Relaxed structures: Fd-3m C(110) on P42/nmc ZrO2(101)

5 cells of C(110) on 2 of ZrO2(101), with [001] along [010]; the film is strained by +1.0% and +0.5% in the plane and +0.0% along its normal. The learned potential PET-MAD placed the film on the substrate, for up to three pairs of terminations. DFT then relaxed up to 6 Å on each side of the interface, with the rest of the substrate held and the rest of the film rigid, and the same atoms of each slab alone.

The interface (C110H10O56Zr28), relaxed in r2SCAN+rVV10:
204
Lattice="3.5958 0 0 0 12.6463 0 0 0 48" pbc="T T F"
O 1.778 5.756 6.848
O 1.778 12.079 6.848
O 0.002 2.259 7.063
O 0.002 8.582 7.063
Zr 1.793 1.315 7.677
Zr 1.793 7.638 7.677
Zr 0.019 4.576 7.794
Zr 0.019 10.899 7.794
O 1.805 3.701 8.366
O 1.805 10.024 8.366
O 3.587 0.112 8.625
O 3.587 6.435 8.625
O 1.793 1.536 9.762
O 1.793 7.86 9.762
O 0.005 4.298 10.029
O 0.005 10.621 10.029
Zr 1.799 3.415 10.622
Zr 1.799 9.738 10.622
Zr 0.002 0.289 10.676
Zr 0.002 6.612 10.676
O 1.799 5.743 11.248
O 1.799 12.066 11.248
O 3.595 2.171 11.528
O 3.595 8.494 11.528
O 1.798 3.611 12.711
O 1.798 9.934 12.711
O 0 0.022 13.006
O 0 6.346 13.006
Zr 0 2.328 13.598
Zr 1.798 5.489 13.598
Zr 0 8.651 13.598
Zr 1.798 11.812 13.598
O 1.798 1.471 14.19
O 1.798 7.795 14.19
O 0 4.206 14.485
O 0 10.53 14.485
O 1.798 5.655 15.669
O 1.798 11.978 15.669
O 0 2.067 15.964
O 0 8.39 15.964
Zr 1.798 1.211 16.556
Zr 0 4.372 16.556
Zr 1.798 7.534 16.556
Zr 0 10.696 16.556
O 1.798 3.516 17.148
O 1.798 9.839 17.148
O 0 6.251 17.443
O 0 12.574 17.443
O 1.798 1.377 18.627
O 1.798 7.7 18.627
O 0 4.112 18.922
O 0 10.435 18.922
Zr 0 0.094 19.514
Zr 1.798 3.256 19.514
Zr 0 6.417 19.514
Zr 1.798 9.579 19.514
O 1.798 5.561 20.106
O 1.798 11.884 20.106
O 0 1.973 20.401
O 0 8.296 20.401
O 1.798 3.417 21.565
O 1.743 9.787 21.615
O 0.023 6.188 21.842
O 3.59 12.376 21.901
Zr 3.59 2.114 22.431
Zr 1.817 5.341 22.409
Zr 0.067 8.472 22.514
Zr 1.807 11.612 22.543
O 1.795 1.198 22.954
O 1.859 7.614 23.002
O 3.588 4.059 23.209
O 3.49 10.3 23.572
O 1.756 5.508 24.515
O 3.591 1.854 24.634
O 1.676 11.806 24.776
O 0.136 7.964 24.883
Zr 0.053 4.078 25.214
Zr 1.778 1.246 25.497
Zr 2.002 7.256 25.538
O 1.85 3.269 25.56
Zr 3.317 10.841 25.644
O 1.917 9.39 26.432
O 3.423 0.26 26.501
O 3.3 5.621 26.556
C 1.249 9.354 27.741
C 0.47 0.436 27.787
C 1.277 1.748 27.757
C 0.484 3.025 27.773
C 0.417 5.587 27.782
C 1.268 6.87 27.797
C 0.435 10.627 27.809
C 1.162 4.263 27.931
C 0.47 8.07 27.878
C 1.281 11.823 27.883
C 3.097 0.474 29.007
C 2.209 1.736 28.959
C 3.068 3.019 28.952
C 2.22 4.294 28.965
C 3.084 5.571 29.009
C 2.217 6.828 29.012
C 3.075 8.087 28.991
C 2.212 9.345 28.998
C 3.092 10.599 29.021
C 2.234 11.856 29.014
C 0.4 3.018 30.24
C 0.411 0.494 30.258
C 1.307 1.758 30.253
C 1.291 4.282 30.265
C 0.405 5.553 30.262
C 1.3 6.822 30.265
C 0.412 8.084 30.274
C 1.301 9.343 30.259
C 0.41 10.606 30.27
C 1.298 11.875 30.28
C 3.102 0.493 31.517
C 2.203 1.758 31.517
C 3.102 3.022 31.517
C 2.203 4.287 31.517
C 3.102 5.551 31.517
C 2.203 6.816 31.517
C 3.102 8.081 31.517
C 2.203 9.345 31.517
C 3.102 10.61 31.517
C 2.203 11.875 31.517
C 0.405 0.493 32.776
C 1.304 1.758 32.776
C 0.405 3.022 32.776
C 1.304 4.287 32.776
C 0.405 5.551 32.776
C 1.304 6.816 32.776
C 0.405 8.081 32.776
C 1.304 9.345 32.776
C 0.405 10.61 32.776
C 1.304 11.875 32.776
C 3.102 0.493 34.034
C 2.203 1.758 34.034
C 3.102 3.022 34.034
C 2.203 4.287 34.034
C 3.102 5.551 34.034
C 2.203 6.816 34.034
C 3.102 8.081 34.034
C 2.203 9.345 34.034
C 3.102 10.61 34.034
C 2.203 11.875 34.034
C 0.405 0.493 35.292
C 1.304 1.758 35.292
C 0.405 3.022 35.292
C 1.304 4.287 35.292
C 0.405 5.551 35.292
C 1.304 6.816 35.292
C 0.405 8.081 35.292
C 1.304 9.345 35.292
C 0.405 10.61 35.292
C 1.304 11.875 35.292
C 3.102 0.493 36.551
C 2.203 1.758 36.551
C 3.102 3.022 36.551
C 2.203 4.287 36.551
C 3.102 5.551 36.551
C 2.203 6.816 36.551
C 3.102 8.081 36.551
C 2.203 9.345 36.551
C 3.102 10.61 36.551
C 2.203 11.875 36.551
C 0.405 0.492 37.803
C 1.305 1.757 37.803
C 0.405 3.022 37.803
C 1.305 4.286 37.803
C 0.405 5.551 37.803
C 1.305 6.815 37.803
C 0.405 8.08 37.803
C 1.305 9.345 37.803
C 0.405 10.609 37.803
C 1.305 11.874 37.803
C 3.099 0.492 39.058
C 2.208 1.756 39.058
C 3.099 3.021 39.058
C 2.208 4.286 39.058
C 3.099 5.55 39.058
C 2.208 6.815 39.058
C 3.099 8.08 39.058
C 2.208 9.344 39.058
C 3.099 10.609 39.058
C 2.208 11.873 39.058
C 0.428 0.492 40.281
C 1.285 1.756 40.281
C 0.428 3.021 40.281
C 1.285 4.285 40.281
C 0.428 5.55 40.281
C 1.285 6.814 40.281
C 0.428 8.079 40.281
C 1.285 9.344 40.281
C 0.428 10.609 40.281
C 1.285 11.873 40.281
H 3.428 0.491 41.196
H 1.882 1.755 41.196
H 3.428 3.02 41.196
H 1.882 4.285 41.196
H 3.428 5.549 41.196
H 1.882 6.814 41.196
H 3.428 8.079 41.196
H 1.882 9.343 41.196
H 3.428 10.608 41.196
H 1.882 11.872 41.196

The strained slab of Fd-3m C(110) alone (C110H10), relaxed in r2SCAN+rVV10:
120
Lattice="3.5958 0 0 0 12.6463 0 0 0 26.88" pbc="T T F"
C 0.519 0.474 6.815
C 1.196 1.739 6.813
C 0.518 3.004 6.812
C 1.194 4.269 6.814
C 0.519 5.534 6.811
C 1.197 6.798 6.812
C 0.52 8.062 6.815
C 1.194 9.329 6.814
C 0.517 10.593 6.811
C 1.196 11.856 6.812
C 3.067 0.474 7.859
C 2.243 1.74 7.858
C 3.068 3.006 7.858
C 2.243 4.271 7.857
C 3.069 5.534 7.857
C 2.242 6.798 7.859
C 3.066 8.063 7.859
C 2.242 9.328 7.858
C 3.066 10.593 7.857
C 2.241 11.857 7.859
C 1.302 4.269 9.15
C 0.411 0.473 9.152
C 1.304 1.738 9.154
C 0.411 3.003 9.152
C 0.41 5.535 9.153
C 1.304 6.798 9.154
C 0.411 8.061 9.152
C 1.303 9.326 9.152
C 0.408 10.589 9.152
C 1.301 11.853 9.153
C 3.104 0.474 10.403
C 2.205 1.739 10.403
C 3.104 3.003 10.403
C 2.205 4.268 10.403
C 3.104 5.532 10.403
C 2.205 6.797 10.403
C 3.104 8.062 10.403
C 2.205 9.326 10.403
C 3.104 10.591 10.403
C 2.205 11.856 10.403
C 0.407 0.474 11.661
C 1.306 1.739 11.661
C 0.407 3.003 11.661
C 1.306 4.268 11.661
C 0.407 5.532 11.661
C 1.306 6.797 11.661
C 0.407 8.062 11.661
C 1.306 9.326 11.661
C 0.407 10.591 11.661
C 1.306 11.856 11.661
C 3.104 0.474 12.92
C 2.205 1.739 12.92
C 3.104 3.003 12.92
C 2.205 4.268 12.92
C 3.104 5.532 12.92
C 2.205 6.797 12.92
C 3.104 8.062 12.92
C 2.205 9.326 12.92
C 3.104 10.591 12.92
C 2.205 11.856 12.92
C 0.407 0.474 14.178
C 1.306 1.739 14.178
C 0.407 3.003 14.178
C 1.306 4.268 14.178
C 0.407 5.532 14.178
C 1.306 6.797 14.178
C 0.407 8.062 14.178
C 1.306 9.326 14.178
C 0.407 10.591 14.178
C 1.306 11.856 14.178
C 3.104 0.474 15.436
C 2.205 1.739 15.436
C 3.104 3.003 15.436
C 2.205 4.268 15.436
C 3.104 5.532 15.436
C 2.205 6.797 15.436
C 3.104 8.062 15.436
C 2.205 9.326 15.436
C 3.104 10.591 15.436
C 2.205 11.856 15.436
C 0.408 0.473 16.689
C 1.307 1.738 16.689
C 0.408 3.003 16.689
C 1.307 4.267 16.689
C 0.408 5.532 16.689
C 1.307 6.797 16.689
C 0.408 8.061 16.689
C 1.307 9.326 16.689
C 0.408 10.59 16.689
C 1.307 11.855 16.689
C 3.102 0.473 17.944
C 2.21 1.738 17.944
C 3.102 3.002 17.944
C 2.21 4.267 17.944
C 3.102 5.531 17.944
C 2.21 6.796 17.944
C 3.102 8.061 17.944
C 2.21 9.325 17.944
C 3.102 10.59 17.944
C 2.21 11.854 17.944
C 0.43 0.473 19.167
C 1.287 1.737 19.167
C 0.43 3.002 19.167
C 1.287 4.266 19.167
C 0.43 5.531 19.167
C 1.287 6.796 19.167
C 0.43 8.06 19.167
C 1.287 9.325 19.167
C 0.43 10.59 19.167
C 1.287 11.854 19.167
H 3.43 0.472 20.082
H 1.884 1.736 20.082
H 3.43 3.001 20.082
H 1.884 4.266 20.082
H 3.43 5.53 20.082
H 1.884 6.795 20.082
H 3.43 8.06 20.082
H 1.884 9.324 20.082
H 3.43 10.589 20.082
H 1.884 11.854 20.082
